Relaxed surfaces of Li6Au (Cmcm)

Miller indices refer to the conventional cell with roughly a = 8.1 Å, b = 7.0 Å, c = 9.0 Å. A slab's termination, or an adsorbate's site, needn't be the most stable one. Unless it was free, the lattice is the bulk crystal's, which may come from another functional.

A (110) slab (4 Au and 24 Li atoms), relaxed in PBEsol:
28
Lattice="5.301 0 0 0 9.1525 0 0 0 24.523" pbc="T T F"
Li 3.637 2.288 7.182
Li 2.104 5.308 7.786
Li 2.104 8.42 7.786
Li 4.666 4.713 8.821
Li 4.666 9.016 8.821
Li 1.109 2.288 9.028
Au 3.283 6.864 9.561
Au 3.688 2.288 9.713
Li 0.669 6.864 10.24
Li 2.449 0.037 10.493
Li 2.449 4.539 10.493
Li 5.033 0.863 11.435
Li 5.033 3.714 11.435
Li 3.795 6.864 12.174
Li 2.549 2.288 12.349
Li 1.311 5.439 13.088
Li 1.311 8.29 13.088
Li 3.894 4.613 14.03
Li 3.894 9.115 14.03
Li 0.373 2.288 14.283
Au 2.655 6.864 14.81
Au 3.06 2.288 14.962
Li 5.235 6.864 15.495
Li 1.677 0.137 15.702
Li 1.677 4.44 15.702
Li 4.239 0.732 16.737
Li 4.239 3.844 16.737
Li 2.706 6.864 17.341

A (110) slab (4 Au and 24 Li atoms), relaxed in PBEsol:
28
Lattice="5.301 0 0 0 9.1525 0 0 0 24.8456" pbc="T T F"
Li 0.141 6.864 7.141
Li 2.826 5.298 7.871
Li 2.826 8.431 7.871
Li 0.098 0.118 8.887
Li 0.098 4.459 8.887
Li 2.019 2.288 9.318
Au 4.213 6.864 9.411
Au 4.507 2.288 10.078
Li 1.503 6.864 10.132
Li 3.347 4.647 10.705
Li 3.347 9.082 10.705
Li 0.66 0.859 11.594
Li 0.66 3.717 11.594
Li 4.639 6.864 12.187
Li 3.408 2.288 12.659
Li 2.085 5.435 13.252
Li 2.085 8.293 13.252
Li 4.699 0.071 14.14
Li 4.699 4.506 14.14
Li 1.243 2.288 14.713
Au 3.54 6.864 14.768
Au 3.834 2.288 15.434
Li 0.727 6.864 15.528
Li 2.648 4.694 15.959
Li 2.648 9.035 15.959
Li 5.221 0.722 16.974
Li 5.221 3.854 16.974
Li 2.604 2.288 17.705

A (100) slab (6 Au and 36 Li atoms), relaxed in PBEsol:
42
Lattice="6.8682 0 0 0 9.1525 0 0 0 25.2866" pbc="T T F"
Li 0 0 7.119
Li 0 4.576 7.119
Li 4.712 2.288 7.296
Li 2.156 6.864 7.296
Li 2.264 0.835 8.594
Au 0.072 2.288 8.643
Li 2.264 3.741 8.594
Li 4.604 5.412 8.594
Au 6.796 6.864 8.643
Li 4.604 8.317 8.594
Li 0 0 9.969
Li 0 4.576 9.969
Li 4.792 2.288 10.128
Li 2.076 6.864 10.128
Li 1.38 2.288 11.142
Li 5.488 6.864 11.142
Li 3.434 0 11.233
Li 3.434 4.576 11.233
Li 5.749 0.852 12.643
Au 3.573 2.288 12.643
Li 5.749 3.724 12.643
Li 1.119 5.428 12.643
Au 3.295 6.864 12.643
Li 1.119 8.301 12.643
Li 3.434 0 14.054
Li 1.38 2.288 14.145
Li 3.434 4.576 14.054
Li 5.488 6.864 14.145
Li 4.792 2.288 15.159
Li 2.076 6.864 15.159
Li 0 0 15.318
Li 0 4.576 15.318
Au 0.072 2.288 16.644
Au 6.796 6.864 16.644
Li 2.264 0.835 16.693
Li 2.264 3.741 16.693
Li 4.604 5.412 16.693
Li 4.604 8.317 16.693
Li 4.712 2.288 17.991
Li 2.156 6.864 17.991
Li 0 0 18.168
Li 0 4.576 18.168

A (111) slab (6 Au and 36 Li atoms), relaxed in PBEsol:
42
Lattice="5.301 0 0 0.8517 10.5425 0 0 0 26.615" pbc="T T F"
Li 4.32 7.569 6.98
Li 2.718 10.174 7.186
Li 2.989 3.044 7.484
Li 5.678 4.764 7.769
Au 5.303 9.894 7.868
Li 0.222 1.787 8.035
Li 1.476 7.851 8.466
Li 3.106 5.632 9.052
Li 3.288 0.986 9.531
Au 4.338 3.459 9.696
Li 4.208 8.533 9.895
Li 1.461 10.319 9.922
Li 1.617 3.146 10.316
Li 5.606 5.819 10.329
Li 1.974 7.664 11.709
Li 3.385 4.91 11.793
Li 4.66 2.148 12.038
Li 2.119 0.385 12.191
Au 4.529 7.285 12.268
Li 5.489 9.769 12.475
Li 0.629 5.234 13.069
Li 2.117 2.868 13.546
Li 3.41 8.875 14.14
Au 3.518 0.817 14.347
Li 0.627 7.717 14.424
Li 3.387 5.954 14.577
Li 4.662 3.192 14.822
Li 0.771 0.438 14.905
Li 2.441 2.282 16.286
Li 1.129 4.955 16.299
Li 2.136 8.326 16.693
Li 4.691 10.111 16.72
Au 3.709 4.642 16.919
Li 4.759 7.116 17.084
Li 4.94 2.47 17.563
Li 1.27 0.251 18.149
Li 2.523 6.314 18.58
Au 3.595 8.75 18.747
Li 2.369 3.338 18.846
Li 5.058 5.057 19.131
Li 0.88 8.47 19.429
Li 3.727 0.532 19.635

A (001) slab (8 Au and 48 Li atoms), relaxed in PBEsol:
56
Lattice="6.8682 0 0 0 8.0766 0 0 0 32.525" pbc="T T F"
Li 6.136 0.658 7.157
Li 2.702 3.38 7.157
Li 2.33 0.173 7.989
Li 5.764 3.865 7.989
Li 1.377 5.629 9.266
Li 4.811 6.486 9.266
Au 0.123 0.039 9.488
Li 4.712 1.54 9.491
Li 1.278 2.498 9.491
Au 3.557 3.999 9.488
Li 2.301 0.006 10.91
Li 5.735 4.032 10.91
Li 3.434 5.458 11.67
Li 0 6.657 11.67
Li 6.865 1.405 11.768
Li 3.431 2.633 11.768
Li 1.161 4.058 12.517
Li 4.595 8.057 12.517
Li 2.065 1.489 14.002
Li 5.499 2.55 14.002
Au 3.312 4.062 13.988
Li 5.512 5.532 13.978
Li 2.078 6.583 13.978
Au 6.746 8.053 13.988
Li 1.122 4.041 15.393
Li 4.556 8.074 15.393
Li 6.866 1.403 16.257
Li 3.432 2.635 16.257
Li 3.437 5.441 16.268
Li 0.003 6.674 16.268
Li 2.312 0.003 17.132
Li 5.746 4.035 17.132
Au 0.122 0.024 18.537
Li 4.79 1.494 18.547
Li 1.356 2.545 18.547
Au 3.556 4.015 18.537
Li 1.369 5.527 18.523
Li 4.804 6.588 18.523
Li 2.273 0.02 20.008
Li 5.707 4.019 20.008
Li 3.437 5.444 20.757
Li 0.003 6.671 20.757
Li 0 1.42 20.855
Li 3.434 2.619 20.855
Li 1.133 4.045 21.615
Li 4.567 8.07 21.615
Au 3.311 4.078 23.037
Li 5.59 5.578 23.034
Li 2.156 6.537 23.034
Au 6.745 8.037 23.037
Li 2.057 1.59 23.259
Li 5.491 2.448 23.259
Li 1.104 4.212 24.536
Li 4.538 7.903 24.536
Li 4.166 4.697 25.368
Li 0.732 7.418 25.368

A (010) slab (6 Au and 36 Li atoms), relaxed in PBEsol with the first 14 atoms held:
42
Lattice="8.0766 0 0 0 9.1525 0 0 0 23.5326" pbc="T T F"
Au 4.038 6.864 10.544
Li 2.637 0 10.683
Li 5.439 0 10.683
Li 2.637 4.576 10.683
Li 5.439 4.576 10.683
Au 4.038 2.288 10.822
Li 0 5.423 11.812
Li 0 8.306 11.812
Li 1.495 2.288 12.06
Li 6.582 2.288 12.06
Li 2.543 6.864 12.74
Li 5.533 6.864 12.74
Li 4.038 0.847 12.989
Li 4.038 3.729 12.989
Li 1.417 4.671 6.946
Li 6.66 4.671 6.946
Li 1.417 9.057 6.946
Li 6.66 9.057 6.946
Au 0 2.288 7.435
Au 0 6.864 7.443
Li 4.038 5.349 8.386
Li 4.038 8.38 8.386
Li 2.47 2.288 8.662
Li 5.606 2.288 8.662
Li 0 0.592 9.322
Li 0 3.985 9.322
Li 1.569 6.864 9.389
Li 6.508 6.864 9.389
Li 1.401 0.011 14.049
Li 6.675 0.011 14.049
Li 1.401 4.565 14.049
Li 6.675 4.565 14.049
Au 0 6.864 13.962
Au 0 2.288 14.374
Li 2.481 2.288 15.351
Li 5.595 2.288 15.351
Li 4.038 5.211 15.481
Li 4.038 8.518 15.481
Li 1.528 6.864 15.987
Li 6.549 6.864 15.987
Li 0 0.611 16.408
Li 0 3.965 16.408

A (221) slab (10 Au and 60 Li atoms), relaxed in PBEsol:
70
Lattice="5.301 0 0 0.8517 19.0381 0 0 0 28.2095" pbc="T T F"
Li 5.37 5.899 7.143
Li 2.752 4.179 7.432
Li 1.693 0.902 7.988
Li 2.75 7.213 8.227
Li 5.32 3.217 8.3
Li 4.205 17.375 8.397
Au 4.286 0.816 8.738
Au 4.124 5.332 9.342
Li 5.338 7.803 9.409
Li 5.701 14.85 9.813
Li 1.348 17.998 9.813
Li 3.026 13.101 9.905
Li 3.154 2.852 9.956
Li 1.429 5.196 10.045
Li 2.054 9.684 10.471
Li 0.519 1.706 10.58
Li 5.555 11.937 10.708
Li 3.127 16.013 10.906
Li 4.133 19.012 11.027
Li 3.368 7.098 11.185
Au 4.554 9.527 11.189
Li 4.606 4.477 11.969
Au 4.365 13.995 11.962
Li 5.626 16.416 12.14
Li 0.665 7.697 12.27
Li 3.35 11.554 12.408
Li 1.648 13.822 12.639
Li 2.076 2.725 12.668
Li 1.97 18.574 12.984
Li 0.627 10.456 13.106
Li 4.61 1.766 13.168
Li 2.061 5.457 13.271
Li 3.376 8.798 13.65
Au 4.533 18.339 13.612
Li 3.413 15.897 13.741
Li 4.634 6.19 14.469
Au 3.514 3.748 14.597
Li 4.671 13.288 14.56
Li 5.985 16.63 14.939
Li 2.585 1.283 15.041
Li 2.119 11.631 15.103
Li 0.776 3.513 15.225
Li 5.119 0.324 15.542
Li 1.098 8.265 15.571
Li 4.697 10.533 15.801
Li 2.081 14.39 15.939
Li 2.421 5.67 16.07
Au 3.682 8.091 16.247
Li 3.441 17.61 16.241
Au 3.493 12.559 17.021
Li 4.679 14.988 17.025
Li 3.914 3.074 17.182
Li 4.92 6.074 17.304
Li 2.492 10.149 17.501
Li 1.375 1.343 17.629
Li 0.692 12.402 17.738
Li 1.317 16.89 18.165
Li 4.041 0.196 18.254
Li 5.021 8.985 18.304
Li 1.398 4.088 18.397
Li 2.346 7.236 18.396
Li 2.709 14.283 18.8
Au 3.923 16.754 18.868
Au 2.909 2.233 19.471
Li 3.842 4.712 19.812
Li 2.727 18.869 19.909
Li 5.297 14.873 19.983
Li 0.201 2.147 20.222
Li 5.295 17.907 20.778
Li 2.677 16.188 21.066

A (130) slab (10 Au and 60 Li atoms), relaxed in PBEsol with the first 20 atoms held:
70
Lattice="9.1525 0 0 0 12.5923 0 0 0 24.2931" pbc="T T F"
Li 0 12.067 10.326
Li 4.576 12.067 10.326
Li 2.288 7.897 10.575
Li 6.864 8.72 11.515
Li 0 4.55 11.765
Li 4.576 4.55 11.765
Li 2.288 0.198 11.963
Au 6.864 5.935 12.013
Li 5.423 1.704 12.131
Li 8.306 1.704 12.131
Li 0.847 10.09 12.162
Li 3.729 10.09 12.162
Au 2.288 5.86 12.28
Li 6.864 11.597 12.331
Li 0 7.245 12.529
Li 4.576 7.245 12.529
Li 2.288 3.075 12.778
Li 6.864 3.898 13.718
Li 0 12.32 13.967
Li 4.576 12.32 13.967
Li 4.752 1.707 7.131
Li 8.977 1.707 7.131
Li 6.864 5.677 7.22
Li 0.7 7.317 7.55
Li 3.876 7.317 7.55
Li 2.288 9.981 7.686
Li 5.263 11.223 7.692
Li 8.466 11.223 7.692
Au 6.864 3.137 7.884
Au 2.288 2.86 7.97
Li 0.103 4.359 7.969
Li 4.474 4.359 7.969
Li 6.864 8.589 8.137
Li 2.288 0.249 8.462
Li 6.864 0.899 9.256
Li 0.017 9.342 9.644
Li 4.559 9.342 9.644
Li 2.288 5.071 9.725
Au 6.864 10.767 9.723
Li 0.713 2.35 9.875
Li 3.863 2.35 9.875
Li 5.396 6.463 9.865
Li 8.333 6.463 9.865
Au 2.288 10.745 10.098
Li 6.864 3.846 10.262
Li 2.288 7.949 14.031
Au 6.864 1.05 14.195
Li 0.82 5.331 14.428
Li 3.756 5.331 14.428
Li 5.29 9.445 14.418
Li 8.439 9.445 14.418
Au 2.288 1.028 14.57
Li 4.593 2.453 14.649
Li 9.135 2.453 14.649
Li 6.864 6.724 14.568
Li 2.288 10.896 15.038
Li 6.864 11.546 15.832
Li 2.288 3.206 16.156
Li 4.679 7.436 16.324
Li 9.05 7.436 16.324
Au 6.864 8.935 16.323
Au 2.288 8.658 16.409
Li 0.687 0.572 16.601
Li 3.89 0.572 16.601
Li 6.864 1.813 16.607
Li 5.277 4.478 16.743
Li 8.452 4.478 16.743
Li 2.288 6.118 17.073
Li 0.175 10.088 17.163
Li 4.401 10.088 17.163
